Relaxed structures: P-6m2 MoP(0001) on I41/amd TiO2(112)

10 cells of MoP(0001) on 3 of TiO2(112), with [10-10] along [11-1]; the film is strained by −0.5% and −2.4% in the plane and +1.0% along its normal. The learned potential PET-MAD placed the film on the substrate, for up to three pairs of terminations. DFT then relaxed up to 6 Å on each side of the interface, with the rest of the substrate held and the rest of the film rigid, and the same atoms of each slab alone.

The interface (40 Mo, 96 O, 40 P and 48 Ti atoms), relaxed in r2SCAN+rVV10:
224
Lattice="0 5.4594 0 -16.0597 0 0 0 0 44.8" pbc="T T F"
O -10.784 2.22 6.978
O -5.431 2.22 6.978
O -0.078 2.22 6.978
O -11.97 4.95 6.979
O -6.616 4.95 6.979
O -1.263 4.95 6.979
Ti -11.832 1.005 7.965
Ti -6.478 1.005 7.965
Ti -1.125 1.005 7.965
Ti -10.923 3.733 7.964
Ti -5.57 3.733 7.964
Ti -0.217 3.733 7.964
O -15.993 0.151 8.958
O -10.64 0.151 8.958
O -5.286 0.151 8.958
O -12.113 2.88 8.959
O -6.76 2.88 8.959
O -1.406 2.88 8.959
O -13.38 0.786 9.22
O -8.027 0.786 9.22
O -2.674 0.786 9.22
O -14.726 3.515 9.221
O -9.373 3.515 9.221
O -4.019 3.515 9.221
Ti -13.465 2.453 10.247
Ti -8.112 2.453 10.247
Ti -2.759 2.453 10.247
Ti -14.641 5.182 10.244
Ti -9.287 5.182 10.244
Ti -3.934 5.182 10.244
O -14.734 1.464 11.212
O -9.381 1.464 11.212
O -4.028 1.464 11.212
O -13.372 4.193 11.214
O -8.019 4.193 11.214
O -2.665 4.193 11.214
O -12.069 2.121 11.597
O -6.716 2.121 11.597
O -1.363 2.121 11.597
O -16.037 4.851 11.596
O -10.683 4.851 11.596
O -5.33 4.851 11.596
Ti -10.707 1.102 12.558
Ti -5.353 1.102 12.558
Ti 0 1.102 12.558
Ti -12.045 3.832 12.558
Ti -6.692 3.832 12.558
Ti -1.338 3.832 12.558
O -12.045 0.102 13.531
O -6.692 0.102 13.531
O -1.338 0.102 13.531
O -10.707 2.831 13.531
O -5.353 2.831 13.531
O 0 2.831 13.531
O -14.721 0.79 13.919
O -9.368 0.79 13.919
O -4.015 0.79 13.919
O -13.383 3.52 13.919
O -8.03 3.52 13.919
O -2.677 3.52 13.919
Ti -14.721 2.519 14.891
Ti -9.368 2.519 14.891
Ti -4.015 2.519 14.891
Ti -13.383 5.249 14.891
Ti -8.03 5.249 14.891
Ti -2.677 5.249 14.891
O -13.383 1.519 15.864
O -8.03 1.519 15.864
O -2.677 1.519 15.864
O -14.721 4.249 15.864
O -9.368 4.249 15.864
O -4.015 4.249 15.864
O -10.707 2.208 16.251
O -5.353 2.208 16.251
O 0 2.208 16.251
O -12.045 4.937 16.251
O -6.692 4.937 16.251
O -1.338 4.937 16.251
Ti -12.045 1.207 17.224
Ti -6.692 1.207 17.224
Ti -1.338 1.207 17.224
Ti -10.707 3.937 17.224
Ti -5.353 3.937 17.224
Ti 0 3.937 17.224
O -10.707 0.207 18.197
O -5.353 0.207 18.197
O 0 0.207 18.197
O -12.045 2.937 18.197
O -6.692 2.937 18.197
O -1.338 2.937 18.197
O -13.383 0.895 18.584
O -8.03 0.895 18.584
O -2.677 0.895 18.584
O -14.721 3.625 18.584
O -9.368 3.625 18.584
O -4.015 3.625 18.584
Ti -13.383 2.625 19.557
Ti -8.03 2.625 19.557
Ti -2.677 2.625 19.557
Ti -14.721 5.354 19.557
Ti -9.368 5.354 19.557
Ti -4.015 5.354 19.557
O -9.367 1.621 20.542
O -4.028 1.621 20.511
O -2.667 4.336 20.544
O -13.354 4.353 20.499
O -14.704 1.603 20.578
O -8.048 4.348 20.55
O -12.051 2.291 20.934
O -6.727 2.306 20.9
O -1.324 2.29 20.93
O -10.708 5.04 20.896
O -5.37 5.025 20.9
O -16.013 5.005 20.951
Ti -5.411 1.326 21.819
Ti -10.709 1.335 21.878
Ti -0.041 1.318 21.928
Ti -1.272 4.04 21.885
Ti -12.016 4.064 21.854
Ti -6.685 4.06 21.892
O -1.371 0.281 22.832
O -5.393 2.996 22.816
O -11.918 0.227 22.898
O -6.681 0.313 22.882
O -16.05 2.983 22.944
O -10.775 3.039 22.921
O -4.083 1.002 23.17
O -13.486 3.844 23.16
O -9.405 1.047 23.264
O -7.98 3.744 23.295
O -2.604 3.711 23.27
O -14.82 0.89 23.407
Ti -2.866 0.013 24.124
Ti -13.365 0.059 24.137
Ti -3.939 2.744 24.099
Ti -8.089 0.068 24.156
Ti -14.503 2.715 24.165
Ti -9.336 2.805 24.188
O -12.879 1.816 24.688
O -4.458 4.465 24.73
O -2.453 1.713 24.86
O -7.873 1.751 25.111
O -9.567 4.525 25.099
O -0.113 5.254 25.596
Mo -12.794 1.609 26.649
Mo -14.561 4.328 26.609
Mo -16.052 1.465 26.744
Mo -6.513 1.549 26.713
Mo -10.977 4.284 26.7
Mo -4.616 4.319 26.674
Mo -9.36 1.575 26.782
Mo -3.05 1.58 26.758
Mo -8.145 4.309 26.79
Mo -1.425 4.351 26.819
P -14.38 2.46 28.142
P -4.77 2.455 28.134
P -12.764 5.17 28.059
P -6.328 5.163 28.142
P -11.155 2.448 28.154
P -3.129 5.207 28.243
P -7.916 2.502 28.31
P -1.516 2.464 28.259
P -9.595 5.229 28.314
P -15.963 5.198 28.397
Mo -12.763 1.566 29.847
Mo -6.325 1.547 29.88
Mo -15.969 1.591 29.903
Mo -9.565 1.573 29.904
Mo -3.148 1.573 29.894
Mo -14.336 4.276 29.867
Mo -11.198 4.283 29.868
Mo -7.938 4.306 29.905
Mo -4.749 4.288 29.874
Mo -1.553 4.281 29.924
P -14.355 2.459 31.476
P -11.179 2.463 31.475
P -7.941 2.459 31.485
P -4.744 2.467 31.474
P -1.531 2.452 31.492
P -15.97 5.19 31.487
P -12.763 5.208 31.464
P -9.57 5.185 31.482
P -6.336 5.192 31.483
P -3.147 5.199 31.482
Mo -15.98 1.564 33.092
Mo -12.768 1.564 33.092
Mo -9.556 1.564 33.092
Mo -6.344 1.564 33.092
Mo -3.132 1.564 33.092
Mo -14.374 4.294 33.092
Mo -11.162 4.294 33.092
Mo -7.95 4.294 33.092
Mo -4.738 4.294 33.092
Mo -1.526 4.294 33.092
P -14.374 2.466 34.706
P -11.162 2.466 34.706
P -7.95 2.466 34.706
P -4.738 2.466 34.706
P -1.526 2.466 34.706
P -15.98 5.196 34.706
P -12.768 5.196 34.706
P -9.556 5.196 34.706
P -6.344 5.196 34.706
P -3.132 5.196 34.706
Mo -15.981 1.567 36.3
Mo -12.769 1.567 36.3
Mo -9.557 1.567 36.3
Mo -6.345 1.567 36.3
Mo -3.133 1.567 36.3
Mo -14.375 4.296 36.3
Mo -11.163 4.296 36.3
Mo -7.951 4.296 36.3
Mo -4.739 4.296 36.3
Mo -1.527 4.296 36.3
P -14.373 2.467 37.919
P -11.161 2.467 37.919
P -7.949 2.467 37.919
P -4.737 2.467 37.919
P -1.526 2.467 37.919
P -15.979 5.197 37.919
P -12.767 5.197 37.919
P -9.556 5.197 37.919
P -6.343 5.197 37.919
P -3.132 5.197 37.919

The strained slab of P-6m2 MoP(0001) alone (40 Mo and 40 P atoms), relaxed in r2SCAN+rVV10:
80
Lattice="0 5.4594 0 -16.0597 0 0 0 0 25.6" pbc="T T F"
Mo -16.018 1.371 7.24
Mo -12.806 1.371 7.24
Mo -9.594 1.371 7.24
Mo -6.382 1.371 7.24
Mo -3.17 1.371 7.24
Mo -14.412 4.1 7.24
Mo -11.2 4.1 7.24
Mo -7.988 4.1 7.24
Mo -4.776 4.1 7.24
Mo -1.564 4.1 7.24
P -14.412 2.264 8.653
P -11.2 2.264 8.653
P -7.988 2.264 8.653
P -4.776 2.264 8.653
P -1.564 2.264 8.653
P -16.018 4.994 8.653
P -12.806 4.994 8.653
P -9.594 4.994 8.653
P -6.382 4.994 8.653
P -3.17 4.994 8.653
Mo -16.018 1.364 10.344
Mo -12.806 1.364 10.344
Mo -9.594 1.364 10.344
Mo -6.382 1.364 10.344
Mo -3.17 1.364 10.344
Mo -14.412 4.094 10.344
Mo -11.2 4.094 10.344
Mo -7.988 4.094 10.344
Mo -4.776 4.094 10.344
Mo -1.564 4.094 10.344
P -14.412 2.264 11.935
P -11.2 2.264 11.935
P -7.988 2.264 11.935
P -4.776 2.264 11.935
P -1.564 2.264 11.935
P -16.018 4.993 11.935
P -12.806 4.993 11.935
P -9.594 4.993 11.935
P -6.382 4.993 11.935
P -3.17 4.993 11.935
Mo -16.018 1.366 13.554
Mo -12.806 1.366 13.554
Mo -9.594 1.366 13.554
Mo -6.382 1.366 13.554
Mo -3.17 1.366 13.554
Mo -14.412 4.096 13.554
Mo -11.2 4.096 13.554
Mo -7.988 4.096 13.554
Mo -4.776 4.096 13.554
Mo -1.564 4.096 13.554
P -14.412 2.268 15.168
P -11.2 2.268 15.168
P -7.988 2.268 15.168
P -4.776 2.268 15.168
P -1.564 2.268 15.168
P -16.018 4.998 15.168
P -12.806 4.998 15.168
P -9.594 4.998 15.168
P -6.382 4.998 15.168
P -3.17 4.998 15.168
Mo -16.018 1.369 16.762
Mo -12.806 1.369 16.762
Mo -9.595 1.369 16.762
Mo -6.383 1.369 16.762
Mo -3.171 1.369 16.762
Mo -14.412 4.098 16.762
Mo -11.2 4.098 16.762
Mo -7.989 4.098 16.762
Mo -4.777 4.098 16.762
Mo -1.565 4.098 16.762
P -14.411 2.269 18.381
P -11.199 2.269 18.381
P -7.987 2.269 18.381
P -4.775 2.269 18.381
P -1.563 2.269 18.381
P -16.017 4.998 18.381
P -12.805 4.998 18.381
P -9.593 4.998 18.381
P -6.381 4.998 18.381
P -3.169 4.998 18.381

The interface (40 Mo, 96 O, 40 P and 48 Ti atoms), relaxed in r2SCAN+rVV10:
224
Lattice="0 5.4594 0 -16.0597 0 0 0 0 44.8" pbc="T T F"
O -10.784 2.22 6.947
O -5.431 2.22 6.947
O -0.078 2.22 6.947
O -11.97 4.95 6.949
O -6.616 4.95 6.949
O -1.263 4.95 6.949
Ti -11.832 1.005 7.934
Ti -6.478 1.005 7.934
Ti -1.125 1.005 7.934
Ti -10.923 3.733 7.934
Ti -5.57 3.733 7.934
Ti -0.217 3.733 7.934
O -15.993 0.151 8.928
O -10.64 0.151 8.928
O -5.286 0.151 8.928
O -12.113 2.88 8.929
O -6.76 2.88 8.929
O -1.406 2.88 8.929
O -13.38 0.786 9.189
O -8.027 0.786 9.189
O -2.674 0.786 9.189
O -14.726 3.515 9.191
O -9.373 3.515 9.191
O -4.019 3.515 9.191
Ti -13.465 2.453 10.216
Ti -8.112 2.453 10.216
Ti -2.759 2.453 10.216
Ti -14.641 5.182 10.213
Ti -9.287 5.182 10.213
Ti -3.934 5.182 10.213
O -14.734 1.464 11.182
O -9.381 1.464 11.182
O -4.028 1.464 11.182
O -13.372 4.193 11.183
O -8.019 4.193 11.183
O -2.665 4.193 11.183
O -12.069 2.121 11.566
O -6.716 2.121 11.566
O -1.363 2.121 11.566
O -16.037 4.851 11.565
O -10.683 4.851 11.565
O -5.33 4.851 11.565
Ti -10.707 1.102 12.528
Ti -5.353 1.102 12.528
Ti 0 1.102 12.528
Ti -12.045 3.832 12.528
Ti -6.692 3.832 12.528
Ti -1.338 3.832 12.528
O -12.045 0.102 13.501
O -6.692 0.102 13.501
O -1.338 0.102 13.501
O -10.707 2.831 13.501
O -5.353 2.831 13.501
O 0 2.831 13.501
O -14.721 0.79 13.888
O -9.368 0.79 13.888
O -4.015 0.79 13.888
O -13.383 3.52 13.888
O -8.03 3.52 13.888
O -2.677 3.52 13.888
Ti -14.721 2.519 14.861
Ti -9.368 2.519 14.861
Ti -4.015 2.519 14.861
Ti -13.383 5.249 14.861
Ti -8.03 5.249 14.861
Ti -2.677 5.249 14.861
O -13.383 1.519 15.834
O -8.03 1.519 15.834
O -2.677 1.519 15.834
O -14.721 4.249 15.834
O -9.368 4.249 15.834
O -4.015 4.249 15.834
O -10.707 2.208 16.221
O -5.353 2.208 16.221
O 0 2.208 16.221
O -12.045 4.937 16.221
O -6.692 4.937 16.221
O -1.338 4.937 16.221
Ti -12.045 1.207 17.194
Ti -6.692 1.207 17.194
Ti -1.338 1.207 17.194
Ti -10.707 3.937 17.194
Ti -5.353 3.937 17.194
Ti 0 3.937 17.194
O -10.707 0.207 18.166
O -5.353 0.207 18.166
O 0 0.207 18.166
O -12.045 2.937 18.166
O -6.692 2.937 18.166
O -1.338 2.937 18.166
O -13.383 0.895 18.554
O -8.03 0.895 18.554
O -2.677 0.895 18.554
O -14.721 3.625 18.554
O -9.368 3.625 18.554
O -4.015 3.625 18.554
Ti -13.383 2.625 19.527
Ti -8.03 2.625 19.527
Ti -2.677 2.625 19.527
Ti -14.721 5.354 19.527
Ti -9.368 5.354 19.527
Ti -4.015 5.354 19.527
O -14.689 1.615 20.532
O -4.035 1.629 20.472
O -8.062 4.345 20.532
O -2.657 4.359 20.472
O -9.375 1.618 20.559
O -13.376 4.348 20.559
O -6.727 2.297 20.88
O -1.326 2.262 20.871
O -16.025 5.027 20.88
O -5.366 4.992 20.871
O -12.028 2.329 21.009
O -10.723 5.058 21.009
Ti -5.32 1.324 21.816
Ti -0.041 1.261 21.826
Ti -6.651 3.991 21.826
Ti -1.372 4.054 21.816
Ti -10.678 1.326 21.902
Ti -12.073 4.056 21.902
O -1.251 0.215 22.856
O -6.612 0.285 22.859
O -5.441 2.945 22.856
O -0.08 3.015 22.859
O -11.972 0.314 23.067
O -4.066 0.915 23.101
O -10.78 3.044 23.067
O -2.626 3.644 23.101
O -14.683 1.094 23.271
O -8.068 3.824 23.271
O -9.249 1.094 23.36
O -13.503 3.824 23.36
Ti -7.842 0.105 24.137
Ti -3.871 2.657 24.128
Ti -14.909 2.835 24.137
Ti -2.821 5.387 24.128
Ti -13.403 0.074 24.198
Ti -9.348 2.804 24.198
O -2.452 1.616 24.754
O -4.24 4.346 24.754
O -7.723 1.814 25.253
O -15.03 4.543 25.253
O -13.691 1.805 25.359
O -9.061 4.535 25.359
P -10.522 2.143 26.646
P -0.79 2.161 26.59
P -12.23 4.872 26.646
P -5.903 4.891 26.59
P -4.228 2.139 26.652
P -2.465 4.869 26.652
P -7.442 2.044 26.833
P -15.311 4.774 26.833
P -13.726 2.054 26.942
P -9.026 4.784 26.942
Mo -4.183 0.283 28.213
Mo -0.896 0.312 28.25
Mo -5.796 3.042 28.25
Mo -2.51 3.013 28.213
Mo -10.643 0.314 28.299
Mo -12.11 3.044 28.299
Mo -13.752 0.231 28.376
Mo -7.363 0.266 28.364
Mo -15.39 2.995 28.364
Mo -9.001 2.961 28.376
P -4.144 2.112 29.839
P -2.549 4.841 29.839
P -13.761 2.12 29.933
P -7.339 2.117 29.94
P -0.962 2.11 29.907
P -15.414 4.846 29.94
P -8.992 4.85 29.933
P -5.73 4.84 29.907
P -10.585 2.099 29.95
P -12.168 4.829 29.95
Mo -13.785 0.283 31.529
Mo -10.579 0.282 31.531
Mo -7.348 0.281 31.523
Mo -4.138 0.289 31.488
Mo -0.959 0.284 31.503
Mo -15.404 3.011 31.523
Mo -12.173 3.012 31.531
Mo -8.968 3.012 31.529
Mo -5.733 3.014 31.503
Mo -2.555 3.018 31.488
P -13.785 2.115 33.13
P -10.573 2.115 33.13
P -7.361 2.115 33.13
P -4.149 2.115 33.13
P -0.937 2.115 33.13
P -15.391 4.845 33.13
P -12.179 4.845 33.13
P -8.967 4.845 33.13
P -5.755 4.845 33.13
P -2.543 4.845 33.13
Mo -13.786 0.286 34.722
Mo -10.574 0.286 34.722
Mo -7.362 0.286 34.722
Mo -4.15 0.286 34.722
Mo -0.938 0.286 34.722
Mo -15.392 3.016 34.722
Mo -12.18 3.016 34.722
Mo -8.968 3.016 34.722
Mo -5.756 3.016 34.722
Mo -2.544 3.016 34.722
P -13.785 2.116 36.4
P -10.573 2.116 36.4
P -7.361 2.116 36.4
P -4.149 2.116 36.4
P -0.937 2.116 36.4
P -15.391 4.846 36.4
P -12.179 4.846 36.4
P -8.967 4.846 36.4
P -5.755 4.846 36.4
P -2.543 4.846 36.4
Mo -13.784 0.279 37.843
Mo -10.572 0.279 37.843
Mo -7.36 0.279 37.843
Mo -4.149 0.279 37.843
Mo -0.936 0.279 37.843
Mo -15.39 3.009 37.843
Mo -12.178 3.009 37.843
Mo -8.966 3.009 37.843
Mo -5.755 3.009 37.843
Mo -2.542 3.009 37.843

The strained slab of P-6m2 MoP(0001) alone (40 Mo and 40 P atoms), relaxed in r2SCAN+rVV10:
80
Lattice="0 5.4594 0 -16.0597 0 0 0 0 25.6" pbc="T T F"
P -13.786 2.097 7.19
P -10.574 2.097 7.189
P -7.362 2.097 7.19
P -4.15 2.097 7.189
P -0.938 2.097 7.19
P -15.392 4.827 7.19
P -12.18 4.826 7.189
P -8.968 4.827 7.19
P -5.756 4.827 7.19
P -2.544 4.826 7.189
Mo -13.786 0.259 8.821
Mo -10.574 0.259 8.821
Mo -7.362 0.259 8.82
Mo -4.15 0.259 8.821
Mo -0.938 0.259 8.82
Mo -15.392 2.989 8.82
Mo -12.18 2.989 8.821
Mo -8.968 2.989 8.821
Mo -5.756 2.989 8.821
Mo -2.544 2.989 8.821
P -13.786 2.087 10.45
P -10.574 2.087 10.45
P -7.362 2.087 10.45
P -4.15 2.087 10.45
P -0.938 2.087 10.45
P -15.392 4.816 10.45
P -12.18 4.817 10.45
P -8.968 4.817 10.45
P -5.756 4.817 10.45
P -2.544 4.817 10.45
Mo -13.786 0.258 12.047
Mo -10.574 0.258 12.047
Mo -7.362 0.258 12.047
Mo -4.15 0.258 12.047
Mo -0.938 0.258 12.047
Mo -15.392 2.987 12.047
Mo -12.18 2.987 12.047
Mo -8.968 2.987 12.047
Mo -5.756 2.987 12.047
Mo -2.544 2.987 12.047
P -13.786 2.089 13.668
P -10.574 2.089 13.668
P -7.362 2.089 13.668
P -4.15 2.089 13.668
P -0.938 2.089 13.668
P -15.392 4.819 13.668
P -12.18 4.819 13.668
P -8.968 4.819 13.668
P -5.756 4.819 13.668
P -2.544 4.819 13.668
Mo -13.787 0.26 15.26
Mo -10.575 0.26 15.26
Mo -7.363 0.26 15.26
Mo -4.151 0.26 15.26
Mo -0.939 0.26 15.26
Mo -15.393 2.99 15.26
Mo -12.181 2.99 15.26
Mo -8.969 2.99 15.26
Mo -5.757 2.99 15.26
Mo -2.545 2.99 15.26
P -13.786 2.091 16.938
P -10.574 2.091 16.938
P -7.362 2.091 16.938
P -4.15 2.091 16.938
P -0.938 2.091 16.938
P -15.392 4.82 16.938
P -12.18 4.82 16.938
P -8.968 4.82 16.938
P -5.756 4.82 16.938
P -2.544 4.82 16.938
Mo -13.785 0.253 18.38
Mo -10.573 0.253 18.38
Mo -7.361 0.253 18.38
Mo -4.149 0.253 18.38
Mo -0.938 0.253 18.38
Mo -15.391 2.983 18.38
Mo -12.179 2.983 18.38
Mo -8.967 2.983 18.38
Mo -5.755 2.983 18.38
Mo -2.543 2.983 18.38
